Relaxed structures: R-3 MgPdF6(01-12) on P42/mnm SnO2(100)

3 cells of MgPdF6(01-12) on 5 of SnO2(100), with [2-1-10] along [010]; the film is strained by +0.6% and −2.2% in the plane and +0.1% along its normal. The learned potential PET-MAD placed the film on the substrate, for up to three pairs of terminations. DFT then relaxed up to 6 Å on each side of the interface, with the rest of the substrate held and the rest of the film rigid, and the same atoms of each slab alone.

The interface (108 F, 18 Mg, 80 O, 18 Pd and 40 Sn atoms), relaxed in r2SCAN+rVV10:
264
Lattice="0 4.7519 0 -16.0241 0 0 0 0 56" pbc="T T F"
O -12.82 1.725 7.61
O -9.615 1.725 7.61
O -6.41 1.725 7.61
O -3.206 1.725 7.61
O -0.001 1.725 7.61
Sn -14.423 2.321 8.645
Sn -11.218 2.321 8.645
Sn -8.013 2.321 8.645
Sn -4.808 2.321 8.645
Sn -1.603 2.321 8.645
O -12.819 3.425 9.504
O -9.614 3.425 9.504
O -6.41 3.425 9.504
O -3.205 3.425 9.504
O 0 3.425 9.504
O -14.423 0.973 10.162
O -11.218 0.973 10.162
O -8.013 0.973 10.162
O -4.809 0.973 10.162
O -1.604 0.973 10.162
Sn -12.821 0.005 11.046
Sn -9.616 0.005 11.046
Sn -6.411 0.005 11.046
Sn -3.206 0.005 11.046
Sn -0.001 0.005 11.046
O -14.423 3.822 11.954
O -11.218 3.822 11.954
O -8.013 3.822 11.954
O -4.809 3.822 11.954
O -1.604 3.822 11.954
O -12.819 1.451 12.505
O -9.614 1.451 12.505
O -6.41 1.451 12.505
O -3.205 1.451 12.505
O 0 1.451 12.505
Sn -14.422 2.376 13.418
Sn -11.217 2.376 13.418
Sn -8.012 2.376 13.418
Sn -4.807 2.376 13.418
Sn -1.602 2.376 13.418
O -12.819 3.3 14.342
O -9.614 3.3 14.342
O -6.41 3.3 14.342
O -3.205 3.3 14.342
O 0 3.3 14.342
O -14.422 0.923 14.871
O -11.217 0.923 14.871
O -8.012 0.923 14.871
O -4.807 0.923 14.871
O -1.602 0.923 14.871
Sn -12.819 0 15.794
Sn -9.614 0 15.794
Sn -6.41 0 15.794
Sn -3.205 0 15.794
Sn 0 0 15.794
O -14.422 3.828 16.718
O -11.217 3.828 16.718
O -8.012 3.828 16.718
O -4.807 3.828 16.718
O -1.602 3.828 16.718
O -12.819 1.452 17.247
O -9.614 1.452 17.247
O -6.41 1.452 17.247
O -3.205 1.452 17.247
O 0 1.452 17.247
Sn -14.422 2.376 18.17
Sn -11.217 2.376 18.17
Sn -8.012 2.376 18.17
Sn -4.807 2.376 18.17
Sn -1.602 2.376 18.17
O -12.819 3.3 19.094
O -9.614 3.3 19.094
O -6.41 3.3 19.094
O -3.205 3.3 19.094
O 0 3.3 19.094
O -14.422 0.923 19.623
O -11.217 0.923 19.623
O -8.012 0.923 19.623
O -4.807 0.923 19.623
O -1.602 0.923 19.623
Sn -12.819 0 20.546
Sn -9.614 0 20.546
Sn -6.41 0 20.546
Sn -3.205 0 20.546
Sn 0 0 20.546
O -1.614 3.82 21.449
O -14.413 3.821 21.45
O -11.218 3.82 21.463
O -8.015 3.824 21.45
O -4.8 3.82 21.459
O -12.8 1.449 22.014
O -9.626 1.446 22.017
O -6.401 1.434 22.011
O -3.215 1.445 22.003
O -0.001 1.428 22.004
Sn -14.402 2.384 22.902
Sn -8.02 2.398 22.904
Sn -4.797 2.368 22.924
Sn -1.622 2.373 22.897
Sn -11.215 2.382 22.953
O -0.015 3.33 23.71
O -12.803 3.349 23.847
O -6.384 3.339 23.757
O -9.628 3.355 23.822
O -3.214 3.339 23.855
O -14.416 1.02 24.396
O -7.995 1.028 24.38
O -1.632 1.006 24.406
O -11.22 1.012 24.521
O -4.786 1.008 24.49
Sn -0.016 4.714 25.14
Sn -6.417 4.71 25.223
Sn -9.581 4.745 25.338
Sn -12.839 4.709 25.388
Sn -3.195 4.684 25.414
O -14.532 3.907 26.142
O -7.962 3.932 26.152
O -1.504 3.983 26.275
O -11.173 4.023 26.426
O -4.899 3.981 26.354
F -3.042 1.777 26.73
F -13.227 1.726 26.756
F -9.048 1.734 26.805
F -6.51 0.782 27.806
F -0.951 0.895 28.193
F -3.542 4.647 28.308
F -11.627 0.862 28.448
Mg -5.365 3.944 28.422
F -9.079 4.625 28.424
F -14.291 4.697 28.388
Pd -8.165 1.512 28.533
Mg -10.809 3.837 28.477
Pd -2.696 1.542 28.627
Mg -0.062 3.963 28.616
Pd -13.362 1.548 28.691
F -7.098 3.099 28.733
F -15.092 2.335 28.927
F -4.43 2.263 29.002
F -1.756 3.15 29.069
F -12.462 3.168 29.122
F -9.727 2.334 29.242
F -7.587 1.054 30.296
F -2.457 1.001 30.43
F -5.204 4.652 30.402
F -13.348 1.029 30.508
F -15.925 4.72 30.468
F -10.586 4.699 30.478
F -11.286 2.485 31.671
F -5.932 2.487 31.662
F -0.596 2.494 31.668
F -14.005 3.279 31.675
F -8.657 3.268 31.662
F -3.321 3.261 31.655
Mg -7.648 1.666 32.213
Pd -15.659 4.044 32.232
Pd -10.32 4.036 32.227
Pd -4.975 4.037 32.213
Mg -12.977 1.687 32.277
Mg -2.301 1.679 32.257
F -11.977 0.061 32.78
F -6.635 0.061 32.78
F -1.294 0.061 32.78
F -14.691 0.848 32.783
F -9.35 0.848 32.783
F -4.009 0.848 32.783
F -15.431 3.313 33.987
F -10.09 3.313 33.987
F -4.749 3.313 33.987
F -12.785 2.398 34.053
F -7.443 2.398 34.053
F -2.102 2.398 34.053
F -13.526 0.115 35.252
F -8.185 0.115 35.252
F -2.843 0.115 35.252
F -10.899 0.902 35.261
F -5.558 0.902 35.261
F -0.216 0.902 35.261
Pd -12.557 1.669 35.809
Pd -7.215 1.669 35.809
Pd -1.874 1.669 35.809
Mg -15.227 4.045 35.808
Mg -9.886 4.045 35.808
Mg -4.544 4.045 35.808
F -14.214 2.437 36.358
F -8.873 2.437 36.358
F -3.531 2.437 36.358
F -11.588 3.224 36.361
F -6.246 3.224 36.361
F -0.905 3.224 36.361
F -15.022 0.022 37.63
F -9.681 0.022 37.63
F -4.339 0.022 37.63
F -12.328 0.937 37.564
F -6.986 0.937 37.564
F -1.645 0.937 37.564
F -15.763 2.491 38.83
F -10.422 2.491 38.83
F -5.081 2.491 38.83
F -13.137 3.279 38.838
F -7.795 3.279 38.838
F -2.454 3.279 38.838
Mg -12.123 1.669 39.386
Mg -6.782 1.669 39.386
Mg -1.44 1.669 39.386
Pd -14.794 4.045 39.386
Pd -9.453 4.045 39.386
Pd -4.111 4.045 39.386
F -11.11 0.061 39.935
F -5.769 0.061 39.935
F -0.427 0.061 39.935
F -13.825 0.848 39.939
F -8.484 0.848 39.939
F -3.142 0.848 39.939
F -14.565 3.313 41.142
F -9.224 3.313 41.142
F -3.882 3.313 41.142
F -11.918 2.398 41.208
F -6.577 2.398 41.208
F -1.235 2.398 41.208
F -12.659 0.115 42.408
F -7.318 0.115 42.408
F -1.977 0.115 42.408
F -15.374 0.902 42.416
F -10.033 0.902 42.416
F -4.691 0.902 42.416
Pd -11.695 1.665 42.955
Pd -6.353 1.665 42.955
Pd -1.012 1.665 42.955
Mg -14.363 4.059 43.008
Mg -9.021 4.059 43.008
Mg -3.68 4.059 43.008
F -13.345 2.445 43.535
F -8.003 2.445 43.535
F -2.662 2.445 43.535
F -10.715 3.197 43.556
F -5.374 3.197 43.556
F -0.033 3.197 43.556
F -11.467 0.879 44.686
F -6.126 0.879 44.686
F -0.784 0.879 44.686
F -14.155 0.027 44.854
F -8.814 0.027 44.854
F -3.473 0.027 44.854
F -14.951 2.533 46.147
F -9.61 2.533 46.147
F -4.268 2.533 46.147
F -12.269 3.259 46.138
F -6.928 3.259 46.138
F -1.586 3.259 46.138
Mg -11.292 1.597 46.455
Mg -5.95 1.597 46.455
Mg -0.609 1.597 46.455
Pd -13.931 4.067 46.674
Pd -8.589 4.067 46.674
Pd -3.248 4.067 46.674
F -15.576 0.144 47.23
F -10.235 0.144 47.23
F -4.893 0.144 47.23
F -12.908 0.846 47.218
F -7.567 0.846 47.218
F -2.226 0.846 47.218
F -13.727 3.369 48.388
F -8.386 3.369 48.388
F -3.045 3.369 48.388

The strained slab of R-3 MgPdF6(01-12) alone (108 F, 18 Mg and 18 Pd atoms), relaxed in r2SCAN+rVV10:
144
Lattice="0 4.7519 0 -16.0241 0 0 0 0 35.84" pbc="T T F"
F -13.635 2.36 7.15
F -8.293 2.359 7.15
F -2.952 2.359 7.15
F -14.441 0.128 8.322
F -9.099 0.128 8.322
F -3.758 0.127 8.322
F -11.78 0.827 8.299
F -6.438 0.827 8.299
F -1.097 0.827 8.299
Pd -13.42 1.658 8.859
Pd -8.079 1.658 8.859
Pd -2.738 1.658 8.859
Mg -10.726 4.118 9.058
Mg -5.384 4.118 9.058
Mg -0.043 4.118 9.058
F -15.077 2.471 9.389
F -9.736 2.472 9.389
F -4.395 2.471 9.389
F -12.402 3.193 9.381
F -7.06 3.193 9.381
F -1.719 3.193 9.381
F -13.184 0.945 10.672
F -7.842 0.945 10.672
F -2.501 0.945 10.672
F -15.874 0.077 10.833
F -10.532 0.077 10.833
F -5.191 0.077 10.833
F -11.281 2.515 11.974
F -5.94 2.515 11.974
F -0.599 2.515 11.974
F -14 3.271 11.995
F -8.659 3.271 11.995
F -3.317 3.271 11.995
Mg -12.982 1.653 12.503
Mg -7.641 1.653 12.503
Mg -2.299 1.653 12.503
Pd -15.65 4.05 12.563
Pd -10.309 4.05 12.563
Pd -4.967 4.05 12.563
F -11.97 0.061 13.101
F -6.629 0.061 13.101
F -1.287 0.061 13.101
F -14.685 0.848 13.105
F -9.344 0.848 13.105
F -4.002 0.848 13.105
F -15.425 3.313 14.308
F -10.084 3.313 14.308
F -4.742 3.313 14.308
F -12.778 2.398 14.374
F -7.437 2.398 14.374
F -2.095 2.398 14.374
F -13.519 0.115 15.574
F -8.178 0.115 15.574
F -2.837 0.115 15.574
F -10.893 0.902 15.582
F -5.551 0.902 15.582
F -0.21 0.902 15.582
Pd -12.55 1.669 16.13
Pd -7.209 1.669 16.13
Pd -1.867 1.669 16.13
Mg -15.22 4.045 16.13
Mg -9.879 4.045 16.13
Mg -4.538 4.045 16.13
F -14.208 2.437 16.679
F -8.866 2.437 16.679
F -3.525 2.437 16.679
F -11.581 3.224 16.683
F -6.239 3.224 16.683
F -0.898 3.224 16.683
F -12.321 0.937 17.886
F -6.98 0.937 17.886
F -1.638 0.937 17.886
F -15.015 0.022 17.952
F -9.674 0.022 17.952
F -4.333 0.022 17.952
F -15.757 2.491 19.151
F -10.415 2.491 19.151
F -5.074 2.491 19.151
F -13.13 3.279 19.16
F -7.789 3.279 19.16
F -2.447 3.279 19.16
Mg -12.116 1.669 19.707
Mg -6.775 1.669 19.707
Mg -1.434 1.669 19.707
Pd -14.787 4.045 19.708
Pd -9.446 4.045 19.708
Pd -4.105 4.045 19.708
F -11.104 0.061 20.257
F -5.762 0.061 20.257
F -0.421 0.061 20.257
F -13.818 0.848 20.26
F -8.477 0.848 20.26
F -3.136 0.848 20.26
F -11.912 2.398 21.529
F -6.57 2.398 21.529
F -1.229 2.398 21.529
F -14.558 3.313 21.463
F -9.217 3.313 21.463
F -3.876 3.313 21.463
F -12.653 0.115 22.729
F -7.311 0.115 22.729
F -1.97 0.115 22.729
F -15.367 0.902 22.737
F -10.026 0.902 22.737
F -4.685 0.902 22.737
Pd -11.688 1.665 23.277
Pd -6.347 1.665 23.277
Pd -1.006 1.665 23.277
Mg -14.356 4.059 23.329
Mg -9.015 4.059 23.329
Mg -3.673 4.059 23.329
F -13.338 2.445 23.857
F -7.997 2.445 23.857
F -2.655 2.445 23.857
F -10.709 3.197 23.878
F -5.367 3.197 23.878
F -0.026 3.197 23.878
F -11.46 0.879 25.008
F -6.119 0.879 25.008
F -0.778 0.879 25.008
F -14.149 0.027 25.176
F -8.807 0.027 25.176
F -3.466 0.027 25.176
F -14.944 2.533 26.468
F -9.603 2.533 26.468
F -4.262 2.533 26.468
F -12.262 3.259 26.459
F -6.921 3.259 26.459
F -1.58 3.259 26.459
Mg -11.285 1.597 26.776
Mg -5.944 1.597 26.776
Mg -0.603 1.597 26.776
Pd -13.924 4.067 26.995
Pd -8.583 4.067 26.995
Pd -3.241 4.067 26.995
F -12.902 0.846 27.54
F -7.56 0.846 27.54
F -2.219 0.846 27.54
F -15.57 0.144 27.552
F -10.228 0.144 27.552
F -4.887 0.144 27.552
F -13.721 3.369 28.71
F -8.379 3.369 28.71
F -3.038 3.369 28.71
